Relaxed point defects in PbBe3O4 (Ama2)

Each is one defect in a periodic cell, named by the atoms that it adds and removes. Nearby atoms may have rearranged, and its site needn't be the most stable one. Unless it was free, the lattice is the bulk crystal's, which may come from another functional.

One O vacancy (Be48O63Pb16), relaxed in r2SCAN:
127
Lattice="9.0383 -7.9553 0 -18.0765 0 0 -9.0383 15.9107 -9.2106" pbc="T T T"
Be -17.833 10.616 -9.177
Be -13.801 10.616 -9.177
Be -8.354 10.611 -9.198
Be -5.204 10.611 -9.198
Pb -6.779 13.268 -9.117
O -6.779 10.68 -9.014
Pb -15.817 12.901 -8.89
O -18.046 7.954 -7.681
O -13.588 7.954 -7.681
O -8.92 7.961 -7.694
O -4.638 7.961 -7.694
O -22.505 10.603 -7.697
O -18.333 10.617 -7.686
O -13.301 10.617 -7.686
O -9.129 10.603 -7.697
O -22.585 13.254 -7.711
O -18.104 13.272 -7.703
O -13.53 13.272 -7.703
O -9.049 13.254 -7.711
O -15.817 6.446 -6.921
Be -17.436 6.625 -6.921
Be -14.198 6.625 -6.921
Pb -11.31 6.635 -6.88
Be -8.41 6.617 -6.904
Be -5.148 6.617 -6.904
Pb -2.247 6.635 -6.88
O -20.382 9.067 -6.883
O -11.252 9.067 -6.883
Be -18.775 9.235 -6.911
Be -12.859 9.235 -6.911
Be -9.653 9.234 -6.906
Pb -6.779 9.245 -6.881
Be -3.904 9.234 -6.906
Pb -15.817 9.487 -6.924
Be -22.584 11.936 -6.92
Be -18.145 11.947 -6.919
Be -13.489 11.947 -6.919
Be -9.05 11.936 -6.92
O -6.779 6.523 -6.769
O -13.612 3.988 -5.386
O -9.029 4 -5.388
O -4.529 4 -5.388
O 0.054 3.988 -5.386
O -18.105 6.634 -5.397
O -13.529 6.634 -5.397
O -9.118 6.643 -5.392
O -4.44 6.643 -5.392
O -22.618 9.291 -5.389
O -18.117 9.308 -5.398
O -13.517 9.308 -5.398
O -9.016 9.291 -5.389
O -6.779 2.624 -4.692
Pb -6.779 5.285 -4.653
Be -14.193 2.652 -4.607
Pb -11.299 2.652 -4.568
Be -8.424 2.66 -4.637
Be -5.133 2.66 -4.637
Pb -2.258 2.652 -4.568
Be 0.636 2.652 -4.607
O -11.315 5.241 -4.564
O -2.242 5.241 -4.564
Be -18.693 5.296 -4.605
Pb -15.817 5.336 -4.642
Be -12.941 5.296 -4.605
Be -9.684 5.307 -4.598
Be -3.874 5.307 -4.598
Be -22.572 7.969 -4.613
Be -18.088 7.973 -4.635
Be -13.546 7.973 -4.635
Be -9.061 7.969 -4.613
O -15.817 2.579 -4.535
O -13.556 0.042 -3.075
O -9.054 0.023 -3.098
O -4.503 0.023 -3.098
O -0.001 0.042 -3.075
O -13.503 2.668 -3.094
O -9.056 2.671 -3.11
O -4.502 2.671 -3.11
O -0.055 2.668 -3.094
O -18.042 5.32 -3.08
O -13.592 5.32 -3.08
O -9.01 5.327 -3.083
O -4.547 5.327 -3.083
O 2.26 -1.171 -2.381
O -6.779 -1.146 -2.435
Pb -6.779 1.235 -2.393
Pb -15.817 1.264 -2.386
Be -14.193 -1.297 -2.324
Pb -11.256 -1.331 -2.287
Be -8.387 -1.308 -2.311
Be -5.17 -1.308 -2.311
Pb -2.302 -1.331 -2.287
Be 0.635 -1.297 -2.324
Be -12.906 1.349 -2.306
Be -9.65 1.338 -2.328
Be -3.907 1.338 -2.328
Be -0.651 1.349 -2.306
O -11.278 1.363 -2.29
O -2.279 1.363 -2.29
Be -18.063 3.989 -2.32
Be -13.571 3.989 -2.32
Be -9.009 3.993 -2.328
Be -4.548 3.993 -2.328
O -9.018 -6.617 -0.768
O -4.54 -6.617 -0.768
O -9.032 -3.982 -0.777
O -4.525 -3.982 -0.777
O 0.026 -3.99 -0.784
O 4.493 -3.99 -0.784
O -13.571 -1.317 -0.788
O -9.125 -1.306 -0.822
O -4.432 -1.306 -0.822
O 0.013 -1.317 -0.788
O -8.957 1.337 -0.793
O -4.601 1.337 -0.793
O -11.315 -2.708 -0.104
O -2.242 -2.708 -0.104
Pb -11.508 -5.264 -0.037
Pb -2.049 -5.264 -0.037
Be -12.938 -2.637 -0.036
Be -9.682 -2.629 -0.036
Be -3.875 -2.629 -0.036
Be -0.619 -2.637 -0.036
Be -18.058 -0.001 0
Be -13.576 -0.001 0
Be -8.978 -0.008 -0.023
Be -4.579 -0.008 -0.023
